Relaxed structures from a DFT study of a free-standing (100) film of 6 cation layers cut from polar orthorhombic (Pca21) Hf0.5Zr0.5O2; polar axis c, Hf and Zr in alternate planes, with 1 × (O replaced by 2 F) on each face per 26 Å² cell

They can include metastable forms, forms that only their symmetry keeps from distorting, and reference structures, such as a clean host or a free molecule. Many lattices were held, and may come from another functional. Learned potentials proposed many of the starting structures, and made any amorphous part.

A film (4 F, 6 Hf, 22 O and 6 Zr atoms), relaxed in r2SCAN+rVV10:
38
Lattice="5.0387 0 0 0 5.0614 0 0 0 29.6" pbc="T T F"
F 2.774 4.859 7.012
O 2.28 2.311 7.179
F 0.159 0.34 7.456
Zr 1.362 3.699 8.115
Hf 3.506 1.238 8.319
O 4.636 2.951 8.762
O 2.257 5.013 9.473
O 2.328 2.466 9.722
O 4.672 0.46 10.085
Zr 3.705 3.74 10.675
Hf 1.307 1.154 11.026
O 0.327 2.974 11.513
O 2.684 4.954 12.073
O 2.669 2.407 12.301
O 0.298 0.44 12.75
Zr 1.315 3.674 13.317
Hf 3.654 1.145 13.648
O 4.649 2.955 14.162
O 2.296 4.948 14.695
O 2.295 2.399 14.914
O 4.676 0.433 15.395
Zr 3.667 3.671 15.947
Hf 1.329 1.128 16.277
O 0.326 2.942 16.807
O 2.673 4.936 17.307
O 2.689 2.383 17.535
O 0.304 0.432 18.045
Zr 1.289 3.656 18.569
Hf 3.69 1.172 18.917
O 4.661 2.929 19.486
O 2.318 4.984 19.884
O 2.259 2.435 20.13
O 4.649 0.378 20.799
Zr 3.5 3.73 21.31
Hf 1.367 1.124 21.445
F 0.175 2.743 22.142
O 2.251 4.763 22.415
F 2.749 2.226 22.588

A film (4 F, 6 Hf, 22 O and 6 Zr atoms), relaxed in r2SCAN+rVV10:
38
Lattice="5.0387 0 0 0 5.0614 0 0 0 29.6" pbc="T T F"
F 2.797 4.871 7.008
O 2.301 2.323 7.173
F 0.181 0.355 7.453
Zr 1.383 3.712 8.11
Hf 3.526 1.251 8.314
O 4.656 2.965 8.757
O 2.278 5.026 9.468
O 2.349 2.479 9.715
O 4.692 0.475 10.082
Zr 3.727 3.752 10.669
Hf 1.328 1.168 11.02
O 0.351 2.99 11.506
O 2.707 4.967 12.069
O 2.693 2.421 12.292
O 0.322 0.456 12.746
Zr 1.34 3.688 13.311
Hf 3.673 1.157 13.641
O 4.671 2.971 14.153
O 2.318 4.96 14.693
O 2.32 2.411 14.903
O 4.695 0.452 15.389
Zr 3.699 3.677 15.937
Hf 1.346 1.148 16.271
O 0.363 2.966 16.791
O 2.702 4.95 17.307
O 2.719 2.395 17.523
O 0.329 0.443 18.035
Zr 1.345 3.686 18.567
Hf 3.682 1.137 18.9
O 4.682 2.933 19.446
O 2.342 4.97 19.902
O 2.315 2.423 20.106
O 4.685 0.394 20.774
Zr 3.738 3.642 21.251
Hf 1.343 1.283 21.453
O 0.255 2.815 22.069
F 2.339 4.853 22.465
F 2.789 2.282 22.592

A film (4 F, 6 Hf, 22 O and 6 Zr atoms), relaxed in r2SCAN+rVV10:
38
Lattice="5.0387 0 0 0 5.0614 0 0 0 29.6" pbc="T T F"
F 2.83 4.908 7.008
F 2.414 2.383 7.145
O 0.265 0.367 7.5
Zr 1.305 3.9 8.103
Hf 3.713 1.167 8.367
O 4.681 2.955 8.787
O 2.319 4.994 9.492
O 2.371 2.436 9.71
O 4.711 0.445 10.114
Zr 3.702 3.689 10.691
Hf 1.364 1.171 11.03
O 0.361 2.974 11.523
O 2.723 4.956 12.082
O 2.705 2.412 12.306
O 0.342 0.453 12.768
Zr 1.337 3.684 13.325
Hf 3.692 1.143 13.658
O 4.676 2.962 14.17
O 2.329 4.95 14.706
O 2.324 2.401 14.917
O 4.707 0.437 15.404
Zr 3.693 3.672 15.955
Hf 1.361 1.132 16.283
O 0.358 2.948 16.812
O 2.704 4.94 17.316
O 2.72 2.387 17.54
O 0.334 0.438 18.052
Zr 1.317 3.66 18.574
Hf 3.719 1.175 18.923
O 4.689 2.934 19.491
O 2.346 4.986 19.89
O 2.287 2.438 20.134
O 4.677 0.382 20.804
Zr 3.528 3.734 21.315
Hf 1.396 1.127 21.45
F 0.204 2.747 22.144
O 2.279 4.766 22.421
F 2.778 2.229 22.592
